Relaxed crystal structures

Ti6WN8 (Fm-3m), relaxed in r2SCAN:
{"group": "Fm-3m", "cell": {"a": 8.428}, "sites": [["Ti", "24d", 0, 0.25, 0.25], ["W", "4b", 0.5, 0.5, 0.5], ["N", "8c", 0.25, 0.25, 0.25], ["N", "24e", 0.2542, 0, 0]]}

ScTiW2 (Fm-3m), relaxed in r2SCAN:
{"group": "Fm-3m", "cell": {"a": 6.465}, "sites": [["Sc", "4a", 0, 0, 0], ["Ti", "4b", 0.5, 0.5, 0.5], ["W", "8c", 0.25, 0.25, 0.25]]}

TiW (Pm-3m), relaxed in r2SCAN:
{"group": "Pm-3m", "cell": {"a": 3.165}, "sites": [["Ti", "1a", 0, 0, 0], ["W", "1b", 0.5, 0.5, 0.5]]}

Ti15W17 (Fm-3m), relaxed in r2SCAN:
{"group": "Fm-3m", "cell": {"a": 12.726}, "sites": [["Ti", "4a", 0, 0, 0], ["Ti", "24d", 0, 0.25, 0.25], ["Ti", "32f", 0.1223, 0.1223, 0.1223], ["W", "4b", 0.5, 0.5, 0.5], ["W", "8c", 0.25, 0.25, 0.25], ["W", "24e", 0.257, 0, 0], ["W", "32f", 0.3742, 0.3742, 0.3742]]}

Ti8W17Al7 (Fm-3m), relaxed in r2SCAN:
{"group": "Fm-3m", "cell": {"a": 12.636}, "sites": [["Al", "4a", 0, 0, 0], ["Al", "24d", 0, 0.25, 0.25], ["Ti", "32f", 0.1249, 0.1249, 0.1249], ["W", "4b", 0.5, 0.5, 0.5], ["W", "8c", 0.25, 0.25, 0.25], ["W", "24e", 0.2523, 0, 0], ["W", "32f", 0.3763, 0.3763, 0.3763]]}

TiWRe2 (Fm-3m), relaxed in PBEsol:
{"group": "Fm-3m", "cell": {"a": 6.2}, "sites": [["W", "4a", 0, 0, 0], ["Ti", "4b", 0.5, 0.5, 0.5], ["Re", "8c", 0.25, 0.25, 0.25]]}

Ti8Ta17W7 (Fm-3m), relaxed in r2SCAN:
{"group": "Fm-3m", "cell": {"a": 13.038}, "sites": [["W", "4a", 0, 0, 0], ["Ta", "4b", 0.5, 0.5, 0.5], ["Ti", "8c", 0.25, 0.25, 0.25], ["Ti", "24d", 0, 0.25, 0.25], ["W", "24e", 0.2507, 0, 0], ["Ta", "32f", 0.1222, 0.1222, 0.1222], ["Ta", "32f", 0.3764, 0.3764, 0.3764]]}

TiVW2 (Fm-3m), relaxed in r2SCAN:
{"group": "Fm-3m", "cell": {"a": 12.562}, "sites": [["W", "4a", 0, 0, 0], ["W", "4b", 0.5, 0.5, 0.5], ["Ti", "8c", 0.25, 0.25, 0.25], ["Ti", "24d", 0, 0.25, 0.25], ["W", "24e", 0.2522, 0, 0], ["V", "32f", 0.1206, 0.1206, 0.1206], ["W", "32f", 0.375, 0.375, 0.375]]}

Ti4Ta5W4Al3 (Fm-3m), relaxed in PBEsol:
{"group": "Fm-3m", "cell": {"a": 12.778}, "sites": [["W", "4a", 0, 0, 0], ["Al", "24d", 0, 0.25, 0.25], ["Ti", "32f", 0.1212, 0.1212, 0.1212], ["W", "4b", 0.5, 0.5, 0.5], ["Ta", "8c", 0.25, 0.25, 0.25], ["W", "24e", 0.2491, 0, 0], ["Ta", "32f", 0.3779, 0.3779, 0.3779]]}

Ti4Ta7WRe3Al (Fm-3m), relaxed in PBEsol:
{"group": "Fm-3m", "cell": {"a": 12.762}, "sites": [["W", "4a", 0, 0, 0], ["Ta", "24d", 0, 0.25, 0.25], ["Ti", "32f", 0.1206, 0.1206, 0.1206], ["W", "4b", 0.5, 0.5, 0.5], ["Al", "8c", 0.25, 0.25, 0.25], ["Re", "24e", 0.2495, 0, 0], ["Ta", "32f", 0.3768, 0.3768, 0.3768]]}

TiTaW2 (Fm-3m), relaxed in r2SCAN:
{"group": "Fm-3m", "cell": {"a": 12.821}, "sites": [["W", "4a", 0, 0, 0], ["W", "4b", 0.5, 0.5, 0.5], ["Ti", "8c", 0.25, 0.25, 0.25], ["Ti", "24d", 0, 0.25, 0.25], ["W", "24e", 0.2571, 0, 0], ["Ta", "32f", 0.1219, 0.1219, 0.1219], ["W", "32f", 0.3758, 0.3758, 0.3758]]}

Ti9W9Re8Tc6 (Fm-3m), relaxed in PBEsol:
{"group": "Fm-3m", "cell": {"a": 12.413}, "sites": [["Ti", "4a", 0, 0, 0], ["Tc", "24d", 0, 0.25, 0.25], ["Ti", "32f", 0.1261, 0.1261, 0.1261], ["W", "4b", 0.5, 0.5, 0.5], ["Re", "8c", 0.25, 0.25, 0.25], ["Re", "24e", 0.2515, 0, 0], ["W", "32f", 0.3745, 0.3745, 0.3745]]}

Sc3Ti4WRu4Os4 (Fm-3m), relaxed in r2SCAN:
{"group": "Fm-3m", "cell": {"a": 12.472}, "sites": [["Ti", "4a", 0, 0, 0], ["Ti", "4b", 0.5, 0.5, 0.5], ["W", "8c", 0.25, 0.25, 0.25], ["Sc", "24d", 0, 0.25, 0.25], ["Ti", "24e", 0.2502, 0, 0], ["Ru", "32f", 0.1236, 0.1236, 0.1236], ["Os", "32f", 0.3756, 0.3756, 0.3756]]}

Sc4Ti4WRu6Ir (Fm-3m), relaxed in PBEsol:
{"group": "Fm-3m", "cell": {"a": 12.487}, "sites": [["Ir", "4a", 0, 0, 0], ["Ir", "4b", 0.5, 0.5, 0.5], ["W", "8c", 0.25, 0.25, 0.25], ["Ru", "24d", 0, 0.25, 0.25], ["Ru", "24e", 0.261, 0, 0], ["Sc", "32f", 0.1246, 0.1246, 0.1246], ["Ti", "32f", 0.3759, 0.3759, 0.3759]]}

Sc3Ti4WTc4Ru4 (Fm-3m), relaxed in r2SCAN:
{"group": "Fm-3m", "cell": {"a": 12.492}, "sites": [["Ti", "4a", 0, 0, 0], ["Ti", "4b", 0.5, 0.5, 0.5], ["W", "8c", 0.25, 0.25, 0.25], ["Sc", "24d", 0, 0.25, 0.25], ["Ti", "24e", 0.2508, 0, 0], ["Ru", "32f", 0.1234, 0.1234, 0.1234], ["Tc", "32f", 0.375, 0.375, 0.375]]}
